Relaxed structures from a DFT study of CoH(PF3)3 adsorbed on Co(0001)

They can include metastable forms and reference structures, such as a clean host or a free molecule. Learned potentials proposed many of the starting structures, and made any amorphous part.

A slab (Co101F9HP3, net moment 164.4 μB), relaxed in rev-vdW-DF2 with the first 50 atoms held:
114
Lattice="12.3913 0 0 -6.1956 10.7311 0 0 0 25" pbc="T T F"
Co 0 1.431 6
Co 2.478 1.431 6
Co 4.956 1.431 6
Co 7.435 1.431 6
Co 9.913 1.431 6
Co -1.239 3.577 6
Co 1.239 3.577 6
Co 3.717 3.577 6
Co 6.196 3.577 6
Co 8.674 3.577 6
Co -2.478 5.723 6
Co 0 5.723 6
Co 2.478 5.723 6
Co 4.957 5.723 6
Co 7.435 5.723 6
Co -3.717 7.87 6
Co -1.239 7.87 6
Co 1.239 7.87 6
Co 3.717 7.87 6
Co 6.196 7.87 6
Co -4.957 10.016 6
Co -2.478 10.016 6
Co 0 10.016 6
Co 2.478 10.016 6
Co 4.957 10.016 6
Co 1.239 0.715 8.001
Co 3.717 0.715 8.001
Co 6.196 0.715 8.001
Co 8.674 0.715 8.001
Co 11.152 0.715 8.001
Co 0 2.862 8.001
Co 2.478 2.862 8.001
Co 4.957 2.862 8.001
Co 7.435 2.862 8.001
Co 9.913 2.862 8.001
Co -1.239 5.008 8.001
Co 1.239 5.008 8.001
Co 3.717 5.008 8.001
Co 6.196 5.008 8.001
Co 8.674 5.008 8.001
Co -2.478 7.154 8.001
Co 0 7.154 8.001
Co 2.478 7.154 8.001
Co 4.957 7.154 8.001
Co 7.435 7.154 8.001
Co -3.717 9.3 8.001
Co -1.239 9.3 8.001
Co 1.239 9.3 8.001
Co 3.717 9.3 8.001
Co 6.196 9.3 8.001
Co -0.003 1.425 10.043
Co 2.479 1.435 10.049
Co 4.956 1.435 10.048
Co 7.439 1.424 10.044
Co 9.91 1.43 10.035
Co -1.239 3.578 10.038
Co 1.239 3.574 10.042
Co 6.196 3.574 10.041
Co 8.672 3.578 10.04
Co -2.479 5.723 10.044
Co -0.001 5.722 10.035
Co 2.487 5.716 10.04
Co 4.946 5.723 10.044
Co 7.434 5.724 10.037
Co -3.716 7.873 10.044
Co -1.247 7.872 10.039
Co 1.222 7.882 10
Co 6.206 7.879 10.014
Co -4.958 10.021 10.043
Co -2.478 10.021 10.044
Co 0.004 10.02 10.047
Co 3.718 3.585 10.053
Co 3.721 7.889 10.078
Co 2.499 9.998 10.076
Co 4.937 10.001 10.075
Co 2.398 7.133 11.94
Co 1.244 0.723 11.983
Co 3.719 0.722 11.989
Co 6.193 0.719 11.986
Co 8.665 0.716 11.981
Co 11.159 0.727 11.974
Co -0.001 2.863 11.974
Co 2.482 2.873 11.988
Co 4.952 2.87 11.988
Co 7.435 2.858 11.98
Co 9.91 2.865 11.965
Co -1.241 5.005 11.982
Co 1.234 5 11.979
Co 6.2 4.994 11.971
Co 8.672 5.006 11.981
Co 5.024 7.135 11.977
Co -2.481 7.155 11.985
Co -0.024 7.151 11.961
Co 7.446 7.154 11.971
Co -3.712 9.306 11.981
Co -1.244 9.305 11.981
Co 1.223 9.301 11.983
Co 6.214 9.299 11.976
Co 3.72 5.038 12.058
Co 3.746 9.305 12.358
H 2.67 8.262 13.165
Co 3.663 6.888 13.856
P 4.168 10.023 14.259
F 10.546 0.838 14.628
F 6.763 6.928 14.83
P 5.279 6.391 15.049
F 1.519 4.931 15.115
P 2.12 6.4 15.148
F 0.743 7.188 15.09
F 5.448 9.537 15.062
F 5.651 4.856 15.198
F 3.087 9.736 15.385
F 5.206 6.73 16.591
F 2.322 6.486 16.712

A slab (Co101F9HP3, net moment 165.3 μB), relaxed in rev-vdW-DF2 with the first 50 atoms held:
114
Lattice="12.3913 0 0 -6.1956 10.7311 0 0 0 25" pbc="T T F"
Co 0 1.431 6
Co 2.478 1.431 6
Co 4.956 1.431 6
Co 7.435 1.431 6
Co 9.913 1.431 6
Co -1.239 3.577 6
Co 1.239 3.577 6
Co 3.717 3.577 6
Co 6.196 3.577 6
Co 8.674 3.577 6
Co -2.478 5.723 6
Co 0 5.723 6
Co 2.478 5.723 6
Co 4.957 5.723 6
Co 7.435 5.723 6
Co -3.717 7.87 6
Co -1.239 7.87 6
Co 1.239 7.87 6
Co 3.717 7.87 6
Co 6.196 7.87 6
Co -4.957 10.016 6
Co -2.478 10.016 6
Co 0 10.016 6
Co 2.478 10.016 6
Co 4.957 10.016 6
Co 1.239 0.715 8.001
Co 3.717 0.715 8.001
Co 6.196 0.715 8.001
Co 8.674 0.715 8.001
Co 11.152 0.715 8.001
Co 0 2.862 8.001
Co 2.478 2.862 8.001
Co 4.957 2.862 8.001
Co 7.435 2.862 8.001
Co 9.913 2.862 8.001
Co -1.239 5.008 8.001
Co 1.239 5.008 8.001
Co 3.717 5.008 8.001
Co 6.196 5.008 8.001
Co 8.674 5.008 8.001
Co -2.478 7.154 8.001
Co 0 7.154 8.001
Co 2.478 7.154 8.001
Co 4.957 7.154 8.001
Co 7.435 7.154 8.001
Co -3.717 9.3 8.001
Co -1.239 9.3 8.001
Co 1.239 9.3 8.001
Co 3.717 9.3 8.001
Co 6.196 9.3 8.001
Co -0.001 1.432 10.043
Co 2.477 1.431 10.042
Co 4.956 1.432 10.045
Co 7.433 1.432 10.046
Co 9.911 1.431 10.043
Co -1.241 3.578 10.044
Co 1.238 3.578 10.043
Co 3.717 3.579 10.044
Co 6.195 3.581 10.048
Co 8.671 3.578 10.043
Co -2.48 5.725 10.043
Co -0.002 5.724 10.044
Co 2.479 5.725 10.048
Co 4.956 5.726 10.045
Co 7.432 5.729 10.045
Co -3.724 7.87 10.044
Co -1.242 7.871 10.042
Co 1.238 7.871 10.043
Co 3.719 7.871 10.044
Co -4.961 10.014 10.043
Co -2.482 10.016 10.048
Co -0.002 10.017 10.045
Co 2.48 10.016 10.048
Co 4.958 10.013 10.045
Co 6.189 7.868 10.075
Co 1.24 0.729 11.979
Co 3.717 0.719 11.984
Co 6.193 0.717 11.988
Co 8.671 0.719 11.984
Co 11.15 0.725 11.978
Co -0.004 2.866 11.983
Co 2.474 2.86 11.982
Co 4.955 2.857 11.982
Co 7.433 2.862 11.985
Co 9.912 2.864 11.985
Co -1.24 5.007 11.983
Co 1.228 5.005 11.981
Co 3.71 4.996 11.983
Co 6.198 5.011 11.984
Co 8.679 5.006 11.978
Co 4.922 7.135 12.025
Co 7.451 7.129 12.022
Co -2.47 7.152 11.978
Co -0.006 7.155 11.981
Co 2.463 7.158 11.983
Co -3.703 9.312 11.984
Co -1.239 9.303 11.984
Co 1.232 9.306 11.98
Co 3.72 9.305 11.984
Co 6.181 9.332 12.022
H 7.349 8.533 13.095
Co 6.128 7.84 14.092
F 4.143 5.309 14.682
F 2.936 7.399 14.674
P 4.442 6.875 14.814
F 7.776 5.244 15.052
F -3.29 7.238 15.088
F 4.718 10.569 15.058
F -5.283 10.712 15.082
P 7.576 6.814 15.175
P 5.975 9.607 15.175
F 4.419 6.868 16.405
F 7.457 6.852 16.749
F 5.956 9.485 16.75

A slab (Co101F9HP3, net moment 165.3 μB), relaxed in rev-vdW-DF2 with the first 50 atoms held:
114
Lattice="12.3913 0 0 -6.1956 10.7311 0 0 0 25" pbc="T T F"
Co 0 1.431 6
Co 2.478 1.431 6
Co 4.956 1.431 6
Co 7.435 1.431 6
Co 9.913 1.431 6
Co -1.239 3.577 6
Co 1.239 3.577 6
Co 3.717 3.577 6
Co 6.196 3.577 6
Co 8.674 3.577 6
Co -2.478 5.723 6
Co 0 5.723 6
Co 2.478 5.723 6
Co 4.957 5.723 6
Co 7.435 5.723 6
Co -3.717 7.87 6
Co -1.239 7.87 6
Co 1.239 7.87 6
Co 3.717 7.87 6
Co 6.196 7.87 6
Co -4.957 10.016 6
Co -2.478 10.016 6
Co 0 10.016 6
Co 2.478 10.016 6
Co 4.957 10.016 6
Co 1.239 0.715 8.001
Co 3.717 0.715 8.001
Co 6.196 0.715 8.001
Co 8.674 0.715 8.001
Co 11.152 0.715 8.001
Co 0 2.862 8.001
Co 2.478 2.862 8.001
Co 4.957 2.862 8.001
Co 7.435 2.862 8.001
Co 9.913 2.862 8.001
Co -1.239 5.008 8.001
Co 1.239 5.008 8.001
Co 3.717 5.008 8.001
Co 6.196 5.008 8.001
Co 8.674 5.008 8.001
Co -2.478 7.154 8.001
Co 0 7.154 8.001
Co 2.478 7.154 8.001
Co 4.957 7.154 8.001
Co 7.435 7.154 8.001
Co -3.717 9.3 8.001
Co -1.239 9.3 8.001
Co 1.239 9.3 8.001
Co 3.717 9.3 8.001
Co 6.196 9.3 8.001
Co 0.002 1.428 10.045
Co 2.474 1.429 10.043
Co 4.953 1.431 10.048
Co 7.433 1.432 10.045
Co 9.915 1.431 10.048
Co -1.241 3.578 10.043
Co 1.238 3.578 10.043
Co 3.716 3.577 10.042
Co 6.195 3.578 10.045
Co 8.672 3.578 10.046
Co -2.481 5.725 10.043
Co -0.002 5.724 10.044
Co 2.477 5.724 10.043
Co 4.956 5.725 10.044
Co 7.434 5.728 10.048
Co -3.72 7.876 10.045
Co -1.241 7.871 10.043
Co 1.238 7.87 10.044
Co 3.718 7.871 10.049
Co 6.195 7.872 10.045
Co -2.484 10.016 10.044
Co -0.003 10.018 10.042
Co 2.477 10.017 10.043
Co 4.958 10.017 10.044
Co -4.963 10.014 10.075
Co 1.224 0.747 12.022
Co 3.732 0.727 11.984
Co 6.196 0.718 11.984
Co 8.667 0.721 11.981
Co 11.155 0.72 11.984
Co -0.002 2.872 11.978
Co 2.479 2.875 11.979
Co 4.956 2.865 11.984
Co 7.432 2.863 11.988
Co 9.91 2.865 11.984
Co -1.24 5.01 11.985
Co 1.235 5.012 11.983
Co 3.713 5.006 11.982
Co 6.195 5.003 11.982
Co 8.672 5.008 11.985
Co 4.949 7.142 11.983
Co -2.474 7.152 11.978
Co -0.001 7.153 11.983
Co 2.467 7.151 11.981
Co 7.437 7.157 11.984
Co -3.702 9.275 12.022
Co -1.231 9.299 11.978
Co 1.233 9.301 11.981
Co 3.702 9.304 11.983
Co 6.161 9.281 12.025
H -3.804 10.68 13.097
Co -5.024 9.987 14.091
F 5.391 7.447 14.677
F 4.176 9.534 14.671
P 5.683 9.015 14.81
F -0.267 1.966 15.057
F 2.121 2.142 15.075
F -3.394 7.389 15.064
F -2.047 9.369 15.075
P 1.003 1.022 15.173
P -3.577 8.962 15.175
F 5.66 9.006 16.401
F 0.991 0.903 16.748
F -3.684 9.016 16.75

A slab (Co101F9HP3, net moment 165.3 μB), relaxed in rev-vdW-DF2 with the first 50 atoms held:
114
Lattice="12.3913 0 0 -6.1956 10.7311 0 0 0 25" pbc="T T F"
Co 0 1.431 6
Co 2.478 1.431 6
Co 4.956 1.431 6
Co 7.435 1.431 6
Co 9.913 1.431 6
Co -1.239 3.577 6
Co 1.239 3.577 6
Co 3.717 3.577 6
Co 6.196 3.577 6
Co 8.674 3.577 6
Co -2.478 5.723 6
Co 0 5.723 6
Co 2.478 5.723 6
Co 4.957 5.723 6
Co 7.435 5.723 6
Co -3.717 7.87 6
Co -1.239 7.87 6
Co 1.239 7.87 6
Co 3.717 7.87 6
Co 6.196 7.87 6
Co -4.957 10.016 6
Co -2.478 10.016 6
Co 0 10.016 6
Co 2.478 10.016 6
Co 4.957 10.016 6
Co 1.239 0.715 8.001
Co 3.717 0.715 8.001
Co 6.196 0.715 8.001
Co 8.674 0.715 8.001
Co 11.152 0.715 8.001
Co 0 2.862 8.001
Co 2.478 2.862 8.001
Co 4.957 2.862 8.001
Co 7.435 2.862 8.001
Co 9.913 2.862 8.001
Co -1.239 5.008 8.001
Co 1.239 5.008 8.001
Co 3.717 5.008 8.001
Co 6.196 5.008 8.001
Co 8.674 5.008 8.001
Co -2.478 7.154 8.001
Co 0 7.154 8.001
Co 2.478 7.154 8.001
Co 4.957 7.154 8.001
Co 7.435 7.154 8.001
Co -3.717 9.3 8.001
Co -1.239 9.3 8.001
Co 1.239 9.3 8.001
Co 3.717 9.3 8.001
Co 6.196 9.3 8.001
Co -0.002 1.433 10.043
Co 2.477 1.432 10.044
Co 4.957 1.433 10.048
Co 7.434 1.434 10.045
Co 9.91 1.437 10.046
Co -1.246 3.577 10.044
Co 1.236 3.579 10.042
Co 3.716 3.578 10.043
Co 6.197 3.578 10.044
Co -2.482 5.722 10.043
Co -0.004 5.723 10.048
Co 2.476 5.725 10.045
Co 4.958 5.724 10.048
Co 7.437 5.721 10.044
Co -3.718 7.87 10.043
Co -1.24 7.869 10.042
Co 1.238 7.87 10.045
Co 3.716 7.871 10.047
Co 6.194 7.87 10.043
Co -4.958 10.017 10.044
Co -2.48 10.017 10.043
Co 0 10.017 10.044
Co 2.478 10.02 10.048
Co 4.954 10.017 10.043
Co 8.668 3.576 10.075
Co 1.238 0.714 11.983
Co 3.707 0.712 11.981
Co 6.188 0.704 11.983
Co 8.676 0.719 11.985
Co 11.157 0.713 11.978
Co 7.4 2.843 12.025
Co 9.928 2.837 12.023
Co 0.008 2.86 11.979
Co 2.472 2.862 11.981
Co 4.941 2.866 11.983
Co -1.225 5.02 11.984
Co 1.239 5.011 11.984
Co 3.71 5.014 11.98
Co 6.199 5.013 11.984
Co 8.659 5.04 12.021
Co -2.478 7.168 11.979
Co 0 7.158 11.984
Co 2.475 7.156 11.988
Co 4.954 7.158 11.984
Co 7.433 7.165 11.978
Co -3.722 9.305 11.983
Co -1.244 9.299 11.982
Co 1.238 9.296 11.982
Co 3.716 9.301 11.985
Co 6.194 9.303 11.985
H 9.827 4.24 13.097
Co 8.603 3.557 14.092
F 6.617 1.03 14.688
F 5.406 3.118 14.662
P 6.912 2.597 14.811
F 10.201 0.943 15.068
F -0.82 2.906 15.081
F 7.19 6.283 15.055
F -2.812 6.437 15.068
P 10.037 2.517 15.178
P 8.452 5.327 15.17
F 6.881 2.602 16.402
F 8.442 5.212 16.745
F 9.927 2.573 16.753
